Relaxed point defects in Sr2ZnS3 (Pnma)

Each is one defect in a periodic cell, named by the atoms that it adds and removes. Nearby atoms may have rearranged, and its site needn't be the most stable one. Unless it was free, the lattice is the bulk crystal's, which may come from another functional.

Bi in place of one S atom (BiS47Sr32Zn16, charge +3), loosely relaxed in r2SCAN:
96
Lattice="8.4805 -8.1443 0 8.4805 8.1443 0 0 0 16.4377" pbc="T T T"
Sr 6.393 -5.095 0.66
Sr 6.404 -1.005 0.703
Sr 14.89 -1.02 0.683
Sr 6.429 3.048 0.703
S 9.497 -5.08 1.168
S 9.512 -1.022 1.198
S 9.531 3.06 1.192
S 9.527 7.137 1.184
S 12.747 -3.066 1.618
S 4.268 -3.045 1.635
S 4.243 1.039 1.637
S 12.744 1.001 1.644
Zn 11.568 -5.069 2.174
Zn 3.125 -1.009 2.192
Zn 11.604 -1.042 2.2
Zn 11.615 3.051 2.207
Sr 9.073 -7.124 3.474
Sr 9.051 -3.011 3.482
Sr 9.155 1.016 3.483
Sr 9.123 5.09 3.489
S 6.845 -5.073 3.669
S 15.352 -1.047 3.691
S 6.825 -0.933 3.773
S 6.908 3.04 3.753
S 11.077 -5.048 4.48
S 2.654 -1.006 4.503
S 11.12 -1.047 4.499
S 11.136 3.068 4.501
Sr 13.325 -3.058 4.615
Sr 4.841 -3.037 4.618
Sr 4.794 1.08 4.63
Sr 13.318 0.996 4.659
Zn 7.129 -5.062 5.927
Zn 7.565 2.968 5.946
Zn 15.729 -1.108 5.961
Zn 7.288 -0.819 6.016
S 8.287 -7.15 6.501
S 8.213 -2.918 6.56
S 8.677 1.008 6.585
S 8.47 5.049 6.602
S 5.396 3.023 6.979
S 13.708 -1.138 7.067
S 13.661 3.146 7.074
Sr 10.022 -4.964 7.201
S 5.211 -0.638 7.281
Sr 1.952 -1.026 7.375
Sr 10.717 -1.109 7.528
Sr 10.723 3.097 7.584
Bi 3.954 1.613 8.575
Sr 14.668 1.005 8.834
Sr 6.236 -2.971 8.963
Sr 7.007 0.972 9.033
Sr 6.36 5.04 8.957
S 11.685 -3.635 9.255
S 3.204 -2.824 9.389
S 11.742 0.96 9.409
S 8.335 -5.117 9.794
S 8.446 7.156 9.781
S 8.711 -1.138 9.914
S 8.65 3.102 9.955
Zn 9.689 -3.257 10.444
Zn 9.67 5.189 10.487
Zn 9.059 -7.111 10.606
Zn 9.783 0.989 10.554
Sr 12.116 3.066 11.795
Sr 3.666 -1.086 11.914
Sr 12.121 -1.01 11.854
S 5.847 0.964 11.93
S 14.363 1.016 11.937
Sr 3.724 3.075 11.945
S 5.849 -3.066 11.975
S 5.835 5.114 11.956
S 1.656 1.023 12.56
S 10.115 -3.108 12.709
S 10.114 1.017 12.804
S 10.075 5.111 12.76
Sr 7.833 -5.059 13.004
Sr 7.892 -1.042 12.965
Sr 7.865 3.049 12.978
Sr 7.839 7.094 13.003
Zn 13.868 1.026 14.237
Zn 5.372 -3.044 14.287
Zn 5.407 0.995 14.252
Zn 5.374 5.097 14.288
S 4.221 -1.005 14.844
S 12.717 -1.007 14.816
S 4.249 3.041 14.844
S 12.72 3.056 14.802
S 7.482 -7.131 15.241
S 7.456 -3.037 15.275
S 7.462 1.01 15.275
S 7.451 5.084 15.277
Sr 10.566 -3.045 15.78
Sr 2.083 1.028 15.786
Sr 10.58 1.023 15.811
Sr 10.567 5.089 15.79

Bi in place of one S atom (BiS47Sr32Zn16, atomic moments summing to 0.7 μB), loosely relaxed in r2SCAN:
96
Lattice="8.4805 -8.1443 0 8.4805 8.1443 0 0 0 16.4377" pbc="T T T"
Sr 6.399 -5.081 0.682
Sr 6.421 -1.018 0.705
Sr 14.88 -1.03 0.682
Sr 6.42 3.049 0.705
S 9.548 -5.087 1.154
S 1.066 -1.018 1.152
S 9.551 -1.016 1.188
S 9.546 3.057 1.186
S 12.76 -3.061 1.621
S 4.28 -3.048 1.619
S 4.28 1.016 1.622
S 12.78 1.021 1.639
Zn 11.632 -5.087 2.19
Zn 3.148 -1.022 2.191
Zn 11.638 -1.01 2.201
Zn 11.632 3.052 2.201
Sr 9.134 -7.125 3.349
Sr 9.161 -3.038 3.533
Sr 9.169 1.022 3.528
Sr 9.161 5.08 3.532
S 6.924 -5.038 3.688
S 15.403 -1.063 3.691
S 6.936 -0.999 3.724
S 6.936 3.04 3.723
S 11.156 -5.098 4.48
S 2.675 -1.004 4.481
S 11.192 -1.005 4.491
S 11.192 3.046 4.493
Sr 13.383 -3.064 4.654
Sr 4.9 -3.037 4.653
Sr 4.897 1.021 4.677
Sr 13.454 1.021 4.712
Zn 7.355 -4.943 6.012
Zn 7.419 -0.995 6.017
Zn 7.43 3.035 6.013
Zn 7.349 6.991 6.015
S 8.555 -2.977 6.592
S 8.553 1.016 6.593
S 8.553 5.02 6.591
Bi 8.692 -7.121 6.682
S 5.254 -5.026 7.041
S 13.729 -1.076 7.043
S 5.332 -1.009 7.034
S 5.342 3.052 7.031
Sr 10.656 -1.003 7.532
Sr 10.654 3.04 7.533
Sr 10.884 -4.966 7.565
Sr 2.396 -1.139 7.568
Sr 6.328 -3.042 8.922
Sr 6.31 1.021 8.931
Sr 6.327 5.091 8.92
Sr 14.586 1.019 8.972
S 3.227 1.019 9.444
S 11.62 1.019 9.437
S 11.674 -2.99 9.475
S 11.675 5.025 9.473
S 8.424 -5.09 9.851
S 8.423 -1.01 9.884
S 8.418 3.053 9.882
S 8.429 7.131 9.855
Zn 9.559 -3.062 10.43
Zn 1.1 1.021 10.382
Zn 9.561 5.095 10.431
Zn 9.54 1.021 10.467
Sr 3.569 -1.016 11.775
Sr 12.023 -1.024 11.797
Sr 3.57 3.051 11.776
Sr 12.023 3.059 11.798
S 5.785 -3.062 11.952
S 5.795 1.017 11.963
S 14.242 1.017 11.958
S 5.786 5.097 11.951
S 10.007 -3.066 12.732
S 1.53 1.018 12.704
S 10.006 5.1 12.733
S 10.011 1.018 12.754
Sr 7.799 -5.096 12.912
Sr 7.793 -1.024 12.933
Sr 7.793 3.058 12.932
Sr 7.799 7.131 12.912
Zn 5.326 -3.054 14.243
Zn 5.325 5.089 14.241
Zn 5.333 1.019 14.251
Zn 13.8 1.016 14.254
S 4.188 -1.016 14.81
S 12.662 -1.018 14.818
S 4.187 3.056 14.81
S 12.664 3.055 14.818
S 7.403 -3.053 15.265
S 7.41 1.017 15.277
S 15.884 1.017 15.26
S 7.402 5.085 15.264
Sr 10.536 -3.047 15.746
Sr 2.061 1.021 15.715
Sr 10.536 5.086 15.745
Sr 10.536 1.022 15.768

Bi in place of one S atom (BiS47Sr32Zn16, charge +2, atomic moments summing to 0.7 μB), relaxed in r2SCAN:
96
Lattice="8.4805 -8.1443 0 8.4805 8.1443 0 0 0 16.4377" pbc="T T T"
Sr 6.44 -5.089 0.721
Sr 14.87 -1.07 0.674
Sr 6.433 -1.04 0.704
Sr 6.405 3.033 0.7
S 9.574 7.076 1.123
S 9.526 -5.107 1.174
S 9.549 -1.039 1.206
S 9.558 3.023 1.182
S 4.315 -3.106 1.638
S 12.733 -3.099 1.642
S 4.272 0.993 1.627
S 12.813 0.983 1.654
Zn 11.608 -5.125 2.199
Zn 3.175 -1.075 2.156
Zn 11.627 -1.032 2.214
Zn 11.642 2.992 2.193
Sr 9.208 -7.219 3.307
Sr 9.165 0.987 3.529
Sr 9.184 5.013 3.476
Sr 9.172 -3.085 3.557
S 6.947 -1.061 3.724
S 15.42 -1.108 3.655
S 6.93 3.011 3.704
S 7.056 -5.211 3.912
S 11.12 -5.19 4.521
S 2.694 -1.056 4.457
S 11.194 -1.057 4.521
S 11.204 3.014 4.49
Sr 4.911 -3.069 4.635
Sr 13.347 -3.123 4.613
Sr 4.92 0.988 4.664
Sr 13.41 0.986 4.692
Zn 7.367 6.755 5.871
Zn 7.423 -1.011 6.006
Zn 7.407 2.998 5.985
Zn 7.281 -4.823 6.19
S 8.587 -2.978 6.646
S 8.533 1 6.585
S 8.584 4.956 6.586
Bi 8.469 -7.291 6.883
S 5.347 -1.003 7.023
S 13.88 -0.904 7.024
S 5.335 3.125 7.021
S 5.205 -4.925 7.101
Sr 2.47 -1.181 7.49
Sr 10.644 3.003 7.5
Sr 10.864 -4.907 7.573
Sr 10.639 -0.951 7.562
Sr 6.264 1.05 8.904
Sr 6.316 5.177 8.898
Sr 6.339 -2.944 8.99
Sr 14.435 1.243 9.101
S 8.38 7.687 9.202
S 3.204 1.061 9.343
S 11.713 -2.927 9.455
S 11.582 1.061 9.472
S 11.649 5.037 9.456
S 8.343 3.036 9.85
S 8.435 -4.935 9.865
S 8.419 -0.958 9.894
Zn 9.585 -6.937 10.353
Zn 9.588 -2.968 10.445
Zn 9.511 1.036 10.49
Zn 9.707 4.706 10.494
Sr 3.555 -0.999 11.744
Sr 12.041 -0.992 11.82
Sr 3.586 3.084 11.755
S 5.766 1.017 11.939
Sr 12.091 3.027 11.907
S 5.834 5.147 11.935
S 5.766 -3.056 11.974
S 14.286 1.015 12.018
S 1.496 0.998 12.633
S 10.041 -3.027 12.74
S 9.959 5.137 12.687
S 10 1.054 12.763
Sr 7.825 -5.057 12.928
Sr 7.79 -1.014 12.944
Sr 7.751 3.047 12.956
Sr 7.774 7.148 13.05
Zn 5.319 1.003 14.236
Zn 5.331 5.087 14.241
Zn 5.343 -3.043 14.274
Zn 13.816 1.021 14.314
S 4.165 -1.025 14.795
S 12.682 -1.025 14.837
S 4.188 3.056 14.78
S 12.688 3.049 14.863
S 7.429 -7.128 15.301
S 7.421 -3.065 15.277
S 7.392 1.002 15.272
S 7.413 5.061 15.271
Sr 2.078 1.018 15.714
Sr 10.554 5.043 15.744
Sr 10.539 -3.062 15.759
Sr 10.53 0.992 15.772

As in place of one S atom (AsS47Sr32Zn16, charge -1), relaxed in r2SCAN:
96
Lattice="8.4805 -8.1443 0 8.4805 8.1443 0 0 0 16.4377" pbc="T T T"
Sr 6.427 -5.098 0.697
Sr 6.421 -1.017 0.7
Sr 14.907 -1.016 0.698
Sr 6.42 3.049 0.7
S 9.552 -5.09 1.176
S 1.07 -1.015 1.175
S 9.551 -1.014 1.177
S 9.549 3.053 1.176
S 4.295 -3.057 1.607
S 12.776 -3.05 1.608
S 4.292 1.017 1.619
S 12.773 1.02 1.625
Zn 11.636 -5.084 2.193
Zn 3.153 -1.021 2.193
Zn 11.64 -1.015 2.195
Zn 11.638 3.059 2.195
Sr 9.161 -3.052 3.539
Sr 9.167 1.021 3.528
Sr 9.16 5.088 3.536
Sr 9.148 -7.123 3.58
S 6.925 -5.05 3.683
S 15.406 -1.059 3.685
S 6.945 -1.003 3.719
S 6.942 3.043 3.718
S 11.206 -5.066 4.472
S 2.723 -1.042 4.473
S 11.189 -1.003 4.482
S 11.191 3.043 4.483
Sr 4.934 -3.059 4.684
Sr 13.41 -3.047 4.684
Sr 4.906 1.019 4.686
Sr 13.454 1.018 4.697
Zn 7.41 -5.14 6.023
Zn 7.401 -1.006 6.023
Zn 15.887 -0.977 6.026
Zn 7.396 3.046 6.022
S 8.517 -3.026 6.573
S 8.549 1.019 6.588
S 8.52 5.057 6.572
As 8.598 -7.131 6.66
S 5.263 -5.044 7.02
S 13.74 -1.066 7.02
S 5.31 -1.005 7.035
S 5.309 3.043 7.038
Sr 10.663 -5.082 7.52
Sr 2.182 -1.03 7.522
Sr 10.667 -1.044 7.515
Sr 10.668 3.072 7.518
Sr 14.793 1.016 8.846
Sr 6.308 -3.053 8.894
Sr 6.293 1.016 8.916
Sr 6.308 5.095 8.896
S 11.653 -3.052 9.425
S 3.189 1.015 9.431
S 11.639 1.015 9.401
S 11.651 5.082 9.424
S 8.416 -5.066 9.901
S 8.419 -1.014 9.87
S 8.417 3.046 9.868
S 8.42 7.101 9.902
Zn 9.564 -3.053 10.426
Zn 1.078 1.014 10.387
Zn 9.563 1.014 10.423
Zn 9.562 5.08 10.425
Sr 3.551 -1.021 11.748
Sr 12.045 -1.023 11.745
Sr 3.549 3.049 11.749
Sr 12.044 3.053 11.745
S 5.781 -3.05 11.944
S 5.778 1.015 11.947
S 14.258 1.016 11.935
S 5.779 5.079 11.944
S 10.019 -3.046 12.731
S 1.534 1.013 12.714
S 10.023 1.014 12.725
S 10.018 5.077 12.73
Sr 7.801 -5.095 12.908
Sr 7.797 -1.015 12.914
Sr 7.798 3.045 12.914
Sr 7.799 7.124 12.907
Zn 5.324 -3.055 14.236
Zn 5.326 1.014 14.24
Zn 13.812 1.016 14.231
Zn 5.323 5.085 14.237
S 4.183 -1.017 14.801
S 12.671 -1.017 14.799
S 4.186 3.049 14.8
S 12.671 3.051 14.799
S 7.405 -3.054 15.257
S 7.409 1.016 15.261
S 15.892 1.014 15.255
S 7.404 5.084 15.256
Sr 2.053 1.022 15.744
Sr 10.548 1.021 15.749
Sr 10.543 -3.055 15.75
Sr 10.543 5.089 15.75

As in place of one S atom (AsS47Sr32Zn16, charge +1), relaxed in r2SCAN:
96
Lattice="8.4805 -8.1443 0 8.4805 8.1443 0 0 0 16.4377" pbc="T T T"
Sr 6.402 -5.069 0.712
Sr 6.414 -1.008 0.708
Sr 14.927 -1.011 0.74
Sr 6.439 3.066 0.701
S 9.566 -5.063 1.152
S 1.063 -0.992 1.186
S 9.557 -1.004 1.181
S 9.546 3.076 1.186
S 4.276 -3.028 1.631
S 12.801 -3.021 1.626
S 4.289 1.034 1.609
S 12.791 1.032 1.643
Zn 11.659 -5.052 2.162
Zn 3.153 -0.995 2.204
Zn 11.638 -0.989 2.198
Zn 11.627 3.072 2.2
Sr 9.201 -7.05 3.431
Sr 9.162 -3.017 3.526
Sr 9.167 1.048 3.523
Sr 9.17 5.135 3.57
S 6.946 -5.051 3.701
S 6.943 -0.987 3.71
S 6.956 3.096 3.716
S 15.517 -0.905 3.879
S 11.211 -5.047 4.451
S 11.189 -0.992 4.486
S 2.685 -0.949 4.502
S 11.173 3.086 4.489
Sr 4.908 -3.029 4.661
Sr 13.438 -3.012 4.656
Sr 4.94 1.04 4.659
Sr 13.403 1.05 4.695
Zn 7.365 -5.027 5.995
Zn 7.402 -1.003 6.006
Zn 7.43 3.075 6.007
Zn 15.839 -0.998 6.222
S 8.523 -3.009 6.585
S 8.53 1.031 6.575
S 8.55 5.083 6.626
As 8.566 -6.955 6.93
S 5.314 -1.035 7.019
S 13.716 3.048 7.01
S 5.347 3.052 7.019
S 13.688 -1.142 7.054
Sr 10.895 -5.04 7.437
Sr 2.286 -1.085 7.534
Sr 10.618 -1.01 7.477
Sr 10.649 3.031 7.531
Sr 6.279 -3.104 8.846
Sr 14.429 0.867 8.943
Sr 6.267 1.006 8.902
Sr 6.34 5.031 8.937
S 8.396 -5.783 8.99
S 11.614 -3.051 9.416
S 3.248 0.97 9.403
S 11.689 5.026 9.439
S 11.56 0.971 9.45
S 8.339 -0.983 9.852
S 8.407 3.02 9.886
S 8.42 6.975 9.867
Zn 1.105 0.82 10.304
Zn 9.584 5.026 10.433
Zn 9.712 -2.646 10.488
Zn 9.501 1.027 10.481
Sr 3.588 -1.042 11.747
Sr 3.549 3.026 11.725
Sr 12.033 3.042 11.788
S 5.839 -3.118 11.923
Sr 12.107 -0.984 11.858
S 5.761 5.081 11.949
S 5.782 1.017 11.955
S 14.29 1.037 11.965
S 1.467 1.049 12.6
S 9.96 -3.096 12.678
S 10.037 5.071 12.74
S 10.008 0.979 12.755
Sr 7.797 3.05 12.939
Sr 7.814 7.099 12.901
Sr 7.754 -1.016 12.953
Sr 7.768 -5.111 13.064
Zn 5.329 -3.055 14.234
Zn 5.324 1.027 14.243
Zn 5.328 5.081 14.248
Zn 13.812 1.012 14.276
S 4.183 -1.021 14.777
S 12.674 -1.01 14.828
S 4.162 3.06 14.783
S 12.687 3.058 14.814
S 7.409 -3.042 15.275
S 7.4 1.023 15.271
S 15.899 1.014 15.285
S 7.403 5.105 15.264
Sr 2.068 1.026 15.722
Sr 10.555 -3.028 15.759
Sr 10.535 1.047 15.77
Sr 10.539 5.096 15.76

As in place of one S atom (AsS47Sr32Zn16, charge +3), relaxed in r2SCAN:
96
Lattice="8.4805 -8.1443 0 8.4805 8.1443 0 0 0 16.4377" pbc="T T T"
Sr 6.397 -5.098 0.673
Sr 6.405 -1.01 0.685
Sr 14.879 -1.018 0.673
Sr 6.405 3.039 0.683
S 9.514 -5.085 1.178
S 9.513 -1.02 1.186
S 9.514 3.054 1.188
S 9.517 7.123 1.178
S 4.265 -3.059 1.624
S 12.747 -3.067 1.622
S 4.241 1.012 1.625
S 12.739 1.008 1.645
Zn 11.587 -5.085 2.182
Zn 3.11 -1.035 2.182
Zn 11.599 -1.032 2.199
Zn 11.6 3.049 2.202
Sr 9.095 -7.126 3.485
Sr 9.095 -3.038 3.482
Sr 9.156 1.017 3.466
Sr 9.096 5.078 3.482
S 6.881 -5.077 3.687
S 15.36 -1.027 3.687
S 6.866 -0.977 3.758
S 6.867 3.016 3.757
S 11.12 -5.058 4.495
S 2.641 -1.046 4.496
S 11.125 -1.032 4.501
S 11.123 3.069 4.502
Sr 4.855 -3.063 4.602
Sr 13.335 -3.043 4.601
Sr 4.792 1.02 4.589
Sr 13.33 1.02 4.659
Zn 7.485 -0.901 5.948
Zn 7.478 2.936 5.95
Zn 7.25 -5.05 5.955
Zn 15.735 -1.056 5.954
S 8.365 -7.126 6.533
S 8.367 -2.977 6.611
S 8.634 1.018 6.608
S 8.368 5.011 6.606
S 5.237 -4.984 7.052
S 13.72 -1.118 7.05
S 5.275 -0.765 7.147
S 5.273 2.812 7.145
Sr 10.345 -5.032 7.355
Sr 1.867 -1.076 7.359
Sr 10.726 -1.071 7.568
Sr 10.725 3.102 7.569
As 4.155 1.024 8.068
Sr 14.685 1.022 8.826
Sr 6.295 -3.01 8.987
Sr 6.296 5.05 8.986
Sr 6.898 1.018 9.1
S 11.68 -3.298 9.357
S 3.196 -2.816 9.358
S 11.736 1.015 9.408
S 8.431 -5.113 9.786
S 8.427 7.149 9.786
S 8.625 -1.08 9.93
S 8.625 3.116 9.93
Zn 9.667 -3.146 10.478
Zn 9.751 1.016 10.53
Zn 9.663 5.179 10.479
Zn 9.023 -7.128 10.653
Sr 12.106 -1.026 11.794
Sr 12.105 3.056 11.795
Sr 3.637 -1.071 11.868
S 5.772 1.014 11.894
S 14.374 1.016 11.925
Sr 3.639 3.101 11.865
S 5.832 -3.062 11.963
S 5.831 5.095 11.962
S 1.63 1.015 12.599
S 10.07 -3.078 12.751
S 10.097 1.015 12.784
S 10.07 5.109 12.751
Sr 7.822 -5.052 13.013
Sr 7.856 -1.019 12.957
Sr 7.854 3.053 12.957
Sr 7.822 7.084 13.012
Zn 5.355 1.026 14.233
Zn 13.863 1.024 14.232
Zn 5.355 -3.043 14.276
Zn 5.352 5.094 14.275
S 4.207 -1.002 14.817
S 12.71 -1.004 14.797
S 4.204 3.053 14.816
S 12.712 3.054 14.798
S 7.47 -7.128 15.249
S 7.424 1.016 15.241
S 7.434 -3.039 15.276
S 7.432 5.073 15.276
Sr 10.555 -3.04 15.775
Sr 2.065 1.02 15.774
Sr 10.573 1.019 15.788
Sr 10.555 5.083 15.775

As in place of one S atom (AsS47Sr32Zn16, charge +2, atomic moments summing to 0.5 μB), loosely relaxed in r2SCAN:
96
Lattice="8.4805 -8.1443 0 8.4805 8.1443 0 0 0 16.4377" pbc="T T T"
Sr 6.4 -5.058 0.693
Sr 6.409 -0.995 0.698
Sr 14.925 -1.016 0.723
Sr 6.436 3.069 0.693
S 9.571 -5.051 1.138
S 1.058 -0.996 1.183
S 9.556 -0.99 1.184
S 9.554 3.078 1.198
S 4.271 -3.019 1.641
S 12.8 -3.021 1.637
S 4.28 1.036 1.615
S 12.799 1.035 1.652
Zn 11.656 -5.052 2.16
Zn 3.143 -0.989 2.205
Zn 11.639 -0.984 2.195
Zn 11.634 3.07 2.207
Sr 9.205 -7.054 3.371
Sr 9.175 -2.994 3.494
Sr 9.166 1.049 3.524
Sr 9.176 5.129 3.555
S 6.957 -5.039 3.696
S 6.937 -0.987 3.702
S 6.95 3.101 3.713
S 15.53 -0.895 3.907
S 11.178 -5.06 4.459
S 11.198 -0.988 4.493
S 2.663 -0.93 4.519
S 11.187 3.092 4.512
Sr 4.891 -3.011 4.635
Sr 13.414 -3.028 4.645
Sr 4.933 1.042 4.651
Sr 13.398 1.048 4.684
Zn 7.4 -4.869 5.934
Zn 7.398 -0.99 5.986
Zn 7.418 3.056 5.993
Zn 7.353 7.003 6.201
S 8.557 -2.972 6.596
S 8.521 1.027 6.575
S 8.57 5.048 6.631
As 8.385 -6.89 6.971
S 5.317 -1.066 7.012
S 13.837 2.948 7.033
S 5.34 3.049 7.01
S 13.72 -1.142 7.073
Sr 10.913 -4.987 7.433
Sr 2.306 -1.154 7.543
Sr 10.628 -0.99 7.483
Sr 10.627 2.998 7.544
Sr 6.285 -3.104 8.867
Sr 6.262 1.002 8.893
S 8.404 -5.791 8.99
Sr 6.33 4.996 8.958
Sr 14.41 0.797 9.062
S 3.216 0.972 9.329
S 11.62 -3.041 9.413
S 11.7 4.991 9.422
S 11.561 0.97 9.461
S 8.338 -0.98 9.843
S 8.419 6.964 9.835
S 8.41 3.014 9.877
Zn 1.118 0.777 10.301
Zn 9.585 5.013 10.426
Zn 9.721 -2.626 10.493
Zn 9.496 1.024 10.488
Sr 3.592 -1.049 11.748
Sr 3.55 3.036 11.729
Sr 12.036 3.04 11.803
S 5.842 -3.117 11.92
Sr 12.098 -0.981 11.897
S 5.765 1.021 11.94
S 5.76 5.093 11.95
S 14.293 1.038 11.999
S 1.47 1.052 12.574
S 9.961 -3.09 12.676
S 10.038 5.071 12.723
S 10.004 0.987 12.756
Sr 7.791 3.052 12.935
Sr 7.822 7.096 12.911
Sr 7.752 -1.006 12.956
Sr 7.773 -5.102 13.083
Zn 5.334 -3.05 14.236
Zn 5.321 1.037 14.239
Zn 13.816 1.022 14.307
Zn 5.331 5.083 14.252
S 4.185 -1.018 14.77
S 12.686 -1.005 14.846
S 4.157 3.066 14.783
S 12.684 3.067 14.824
S 7.431 -7.131 15.293
S 7.413 -3.027 15.276
S 7.397 1.034 15.266
S 7.41 5.103 15.26
Sr 2.073 1.02 15.716
Sr 10.557 -3.006 15.754
Sr 10.532 1.045 15.768
Sr 10.538 5.104 15.755

As in place of one S atom (AsS47Sr32Zn16, atomic moments summing to 0.5 μB), relaxed in r2SCAN:
96
Lattice="8.4805 -8.1443 0 8.4805 8.1443 0 0 0 16.4377" pbc="T T T"
Sr 6.456 -5.103 0.673
Sr 6.448 -1.023 0.696
Sr 14.937 -1.014 0.674
Sr 6.448 3.051 0.696
S 9.563 -5.072 1.211
S 1.087 -1.038 1.214
S 9.575 -1.02 1.174
S 9.575 3.055 1.174
S 4.324 -3.061 1.636
S 12.801 -3.054 1.637
S 12.804 1.015 1.624
S 4.324 1.015 1.677
Zn 11.653 -5.073 2.223
Zn 3.18 -1.04 2.226
Zn 11.657 -1.02 2.195
Zn 11.658 3.055 2.193
Sr 9.182 -7.126 3.549
Sr 9.169 -3.049 3.538
Sr 9.171 1.018 3.523
Sr 9.17 5.083 3.538
S 6.956 -5.094 3.718
S 6.952 -1.015 3.727
S 15.438 -1.015 3.718
S 6.95 3.05 3.727
S 11.195 -5.081 4.515
S 2.714 -1.029 4.516
S 11.194 -1.013 4.49
S 11.195 3.049 4.489
Sr 4.936 -3.057 4.692
Sr 13.416 -3.05 4.692
Sr 4.927 1.017 4.711
Sr 13.415 1.018 4.681
Zn 7.398 -5.081 6.016
Zn 7.396 -1.013 6.025
Zn 15.878 -1.023 6.017
Zn 7.392 3.053 6.025
S 8.53 -7.126 6.581
S 8.542 -3.049 6.585
S 8.536 1.018 6.578
S 8.541 5.085 6.584
S 5.313 -5.087 7.028
S 5.308 -1.005 7.045
S 13.792 -1.02 7.028
S 5.306 3.043 7.047
Sr 10.665 -1.011 7.513
Sr 10.665 3.04 7.513
Sr 10.646 -5.113 7.557
Sr 2.165 -1.001 7.557
Sr 6.294 -3.046 8.901
Sr 6.293 1.017 8.927
Sr 14.785 1.017 8.895
Sr 6.295 5.085 8.901
S 11.644 -3.049 9.395
S 11.647 1.014 9.392
S 11.642 5.077 9.396
S 3.118 1.015 9.484
S 8.401 -5.062 9.828
S 8.417 -1.011 9.845
S 8.416 3.042 9.845
S 8.403 7.093 9.828
Zn 9.556 -3.044 10.414
Zn 9.564 1.014 10.411
Zn 9.555 5.071 10.417
Zn 9.495 -7.128 10.519
Sr 12.045 -1.008 11.736
Sr 12.044 3.036 11.738
Sr 3.566 -1.073 11.757
Sr 3.566 3.101 11.758
S 5.77 -3.039 11.93
S 5.758 1.014 11.944
S 14.27 1.015 11.913
S 5.769 5.067 11.932
S 10.019 -3.011 12.707
S 10.024 1.013 12.71
S 10.02 5.038 12.709
Sr 7.764 -5.02 12.87
Sr 7.8 -1.002 12.904
As 1.527 1.014 12.891
Sr 7.8 3.031 12.904
Sr 7.765 7.049 12.871
Zn 5.345 -3.046 14.241
Zn 5.332 1.018 14.238
Zn 13.845 1.024 14.209
Zn 5.342 5.09 14.242
S 4.226 -1.029 14.834
S 12.704 -1.007 14.795
S 4.23 3.07 14.833
S 12.705 3.054 14.796
S 7.482 -7.13 15.184
S 7.433 -3.053 15.249
S 7.432 5.084 15.249
S 7.424 1.014 15.253
Sr 10.546 -3.068 15.73
Sr 10.565 1.021 15.738
Sr 10.545 5.103 15.732
Sr 2.166 1.02 15.897
